Relaxed crystal structures

Ca3Al3TaSi2O14 (P321), relaxed in HSE06:
{"group": "P321", "cell": {"a": 8.032, "c": 4.913}, "sites": [["Ca", "3e", 0.4228, 0, 0], ["Al", "3f", 0.7427, 0, 0.5], ["Ta", "1a", 0, 0, 0], ["Si", "2d", "1/3", "2/3", 0.457], ["O", "2d", "1/3", "2/3", 0.7816], ["O", "6g", 0.0924, 0.2262, 0.7592], ["O", "6g", 0.1549, 0.6824, 0.3218]]}

Ba3Al3TaSi2O14 (P321), relaxed in HSE06:
{"group": "P321", "cell": {"a": 8.483, "c": 5.117}, "sites": [["Ba", "3e", 0.4261, 0, 0], ["Al", "3f", 0.7391, 0, 0.5], ["Ta", "1a", 0, 0, 0], ["Si", "2d", "1/3", "2/3", 0.4884], ["O", "2d", "1/3", "2/3", 0.7998], ["O", "6g", 0.1161, 0.2166, 0.7686], ["O", "6g", 0.1719, 0.6984, 0.3676]]}

Ca3Al3Ge2TaO14 (P321), relaxed in HSE06:
{"group": "P321", "cell": {"a": 8.1, "c": 4.964}, "sites": [["Ca", "3e", 0.4218, 0, 0], ["Al", "3f", 0.7498, 0, 0.5], ["Ta", "1a", 0, 0, 0], ["Ge", "2d", "1/3", "2/3", 0.4633], ["O", "2d", "1/3", "2/3", 0.8082], ["O", "6g", 0.0869, 0.2227, 0.7575], ["O", "6g", 0.1463, 0.6848, 0.3134]]}

Ca3Ga3Ge2TaO14 (P321), relaxed in HSE06:
{"group": "P321", "cell": {"a": 8.201, "c": 5.033}, "sites": [["Ca", "3e", 0.4211, 0, 0], ["Ga", "3f", 0.7502, 0, 0.5], ["Ta", "1a", 0, 0, 0], ["Ge", "2d", "1/3", "2/3", 0.4567], ["O", "2d", "1/3", "2/3", 0.7967], ["O", "6g", 0.0814, 0.221, 0.7634], ["O", "6g", 0.1464, 0.6791, 0.3036]]}

Sr3Ga3Ge2TaO14 (P321), relaxed in HSE06:
{"group": "P321", "cell": {"a": 8.417, "c": 5.118}, "sites": [["Sr", "3e", 0.4234, 0, 0], ["Ga", "3f", 0.7507, 0, 0.5], ["Ta", "1a", 0, 0, 0], ["Ge", "2d", "1/3", "2/3", 0.4687], ["O", "2d", "1/3", "2/3", 0.803], ["O", "6g", 0.0912, 0.2175, 0.7678], ["O", "6g", 0.1579, 0.6927, 0.3223]]}

Sr3Ga3Sn2TaO14 (P321), relaxed in HSE06:
{"group": "P321", "cell": {"a": 8.565, "c": 5.177}, "sites": [["Sr", "3e", 0.42, 0, 0], ["Ga", "3f", 0.761, 0, 0.5], ["Ta", "1a", 0, 0, 0], ["Sn", "2d", "1/3", "2/3", 0.4754], ["O", "2d", "1/3", "2/3", 0.8433], ["O", "6g", 0.0825, 0.2117, 0.7651], ["O", "6g", 0.1436, 0.6944, 0.3125]]}

Ba3In3Ge2TaO14 (P321), relaxed in HSE06:
{"group": "P321", "cell": {"a": 8.849, "c": 5.44}, "sites": [["Ba", "3e", 0.4265, 0, 0], ["In", "3f", 0.76, 0, 0.5], ["Ta", "1a", 0, 0, 0], ["Ge", "2d", "1/3", "2/3", 0.4623], ["O", "2d", "1/3", "2/3", 0.7783], ["O", "6g", 0.0727, 0.2046, 0.7794], ["O", "6g", 0.1686, 0.6964, 0.3253]]}

Ca3Ga3Ge2NbO14 (P321), relaxed in HSE06:
{"group": "P321", "cell": {"a": 8.191, "c": 5.031}, "sites": [["Ca", "3e", 0.421, 0, 0], ["Ga", "3f", 0.7511, 0, 0.5], ["Nb", "1a", 0, 0, 0], ["Ge", "2d", "1/3", "2/3", 0.4566], ["O", "2d", "1/3", "2/3", 0.7967], ["O", "6g", 0.0799, 0.2203, 0.763], ["O", "6g", 0.1463, 0.6795, 0.3036]]}

Ca3TaSi2B3O14 (P321), relaxed in r2SCAN:
{"group": "P321", "cell": {"a": 7.785, "c": 4.553}, "sites": [["Ca", "3e", 0.4196, 0, 0], ["B", "3f", 0.7241, 0, 0.5], ["Ta", "1a", 0, 0, 0], ["Si", "2d", "1/3", "2/3", 0.4865], ["O", "2d", "1/3", "2/3", 0.8338], ["O", "6g", 0.1314, 0.2329, 0.7349], ["O", "6g", 0.1478, 0.683, 0.3472]]}

Ba3In3Ge2TaO14 (P3), relaxed in HSE06:
{"group": "P3", "cell": {"a": 8.793, "c": 5.432}, "sites": [["Ba", "3d", 0.4271, -0.0033, 0], ["In", "3d", 0.7684, 0.0065, 0.4931], ["Ta", "1a", 0, 0, -0.0328], ["Ge", "1b", "1/3", "2/3", 0.4543], ["Ge", "1c", "2/3", "1/3", 0.5132], ["O", "1b", "1/3", "2/3", 0.772], ["O", "1c", "2/3", "1/3", 0.1961], ["O", "3d", 0.0251, 0.1873, 0.7091], ["O", "3d", 0.2127, 0.1108, 0.1562], ["O", "3d", 0.1837, 0.7206, 0.3167], ["O", "3d", 0.6602, 0.1462, 0.642]]}
